Relaxed structures: Hg0.1875Mg0.8125S/MgS0.1875Se0.75Te0.0625 on Zn0.625Cd0.375Se(001)

Each layer is strained to the substrate's lattice, and an alloy is one quasirandom cell.

Bulk MgS0.1875Se0.75Te0.0625, strained in its (001) plane (16 Mg, 3 S, 12 Se and 1 Te atoms), relaxed in r2SCAN+rVV10:
32
Lattice="8.235 0 0 0 8.235 0 0 0 12.0634" pbc="T T T"
Mg 4.226 4.117 0.641
Mg 8.126 4.119 0.637
Mg 0.055 -0.001 0.81
Mg 4.06 0.002 0.83
S 2.047 0.012 2.275
Se 6.185 0.014 2.283
Te 2.054 4.107 2.277
Se 6.181 4.102 2.29
Mg 6.177 6.182 3.79
Mg 2.058 6.346 3.818
Mg 1.999 1.891 3.857
Mg 6.236 2.049 3.851
S 0.005 2.016 5.312
Se 4.114 2.017 5.309
Se 4.119 6.217 5.318
Se 8.234 6.216 5.32
Mg 0.01 4.055 6.713
Mg 0.055 0.059 6.823
Mg 4.111 4.115 6.774
Mg 4.061 0.002 6.882
S 2.043 0.014 8.287
Se 6.191 0.008 8.271
Se 2.044 4.104 8.277
Se 6.193 4.112 8.262
Mg 2.055 6.234 9.718
Mg 2.058 2.001 9.754
Mg 6.176 2.051 9.774
Mg 6.18 6.186 9.769
Se 0.001 2.011 11.276
Se 4.115 2.007 11.278
Se 0.008 6.225 11.269
Se 4.11 6.228 11.27

A superlattice of the two layers (4 Hg, 44 Mg, 29 S, 17 Se and 2 Te atoms), relaxed in r2SCAN:
96
Lattice="8.235 0 0 0 8.235 0 0 0 34.5808" pbc="T T T"
Mg 4.14 0.007 0.698
Hg 8.205 0.033 0.681
Mg 0.007 4.042 0.656
Mg 4.109 4.11 0.657
S 2.063 4.101 2.026
S 6.17 4.102 2.017
S 2.135 0.008 2.103
S 6.095 0.008 2.149
Mg 2.095 2.073 3.422
Mg 6.14 2.088 3.434
Mg 6.149 6.141 3.408
Mg 2.085 6.155 3.397
S 0.003 2.063 4.689
S 0.002 6.168 4.679
S 4.114 2.067 4.827
S 4.114 6.163 4.801
Hg 0 4.119 6.23
Mg 4.115 4.122 6.17
Mg 4.117 8.226 6.162
Hg 8.234 8.23 6.212
S 2.151 4.119 7.626
S 6.082 4.118 7.628
S 2.146 8.232 7.636
S 6.088 8.232 7.637
Mg 2.085 2.065 8.963
Mg 6.148 2.062 8.967
Mg 2.084 6.169 8.966
Mg 6.148 6.171 8.97
S 0.001 2.148 10.255
S 0.001 6.086 10.256
S 4.114 2.07 10.358
S 4.114 6.164 10.359
Mg 4.103 -0.001 11.674
Mg 4.119 4.117 11.727
Mg 8.233 4.118 11.724
Hg 0.02 8.234 11.681
S 2.056 4.12 13.084
S 6.179 4.12 13.093
S 2.139 8.233 13.134
S 6.1 8.232 13.081
Mg 6.171 2.035 14.417
Mg 2.065 2.072 14.447
Mg 6.167 6.2 14.427
Mg 2.069 6.164 14.457
S 4.131 2.03 15.79
S 8.222 2.021 15.768
S 4.131 6.207 15.814
S 8.222 6.215 15.775
Mg 8.126 4.116 17.049
Mg 4.228 4.108 17.09
Mg 0.052 0.002 17.2
Mg 4.066 0.015 17.227
S 2.047 0.019 18.662
Se 6.19 0.016 18.676
Te 2.044 4.101 18.688
Se 6.193 4.099 18.709
Mg 6.244 2.036 20.247
Mg 6.182 6.194 20.182
Mg 2.057 6.352 20.2
Mg 1.991 1.886 20.261
S 0.003 2.018 21.71
Se 4.114 2.021 21.695
Se 0.003 6.216 21.71
Se 4.117 6.216 21.701
Mg 0.013 4.056 23.105
Mg 0.051 0.061 23.202
Mg 4.108 4.116 23.162
Mg 4.062 0.005 23.254
S 2.043 0.012 24.658
Se 6.189 0.01 24.65
Se 2.045 4.112 24.665
Se 6.192 4.112 24.658
Mg 2.056 1.996 26.117
Mg 2.049 6.246 26.104
Mg 6.178 2.039 26.168
Mg 6.182 6.201 26.156
Se 0.011 2.006 27.658
Se 4.106 2.005 27.652
Se 0.01 6.235 27.656
Se 4.105 6.241 27.651
Mg 4.206 4.118 29.067
Mg 8.146 4.121 29.072
Mg 0.064 0.002 29.268
Mg 4.054 0.014 29.278
S 2.051 0.022 30.741
Se 6.184 0.018 30.725
Te 2.059 4.107 30.726
Se 6.176 4.104 30.688
Mg 6.163 6.171 32.201
Mg 2.001 1.903 32.328
Mg 6.232 2.068 32.265
Mg 2.076 6.346 32.265
Se 4.133 2.035 33.746
S 8.222 2.109 33.715
Se 8.225 6.112 33.713
Se 4.136 6.201 33.761
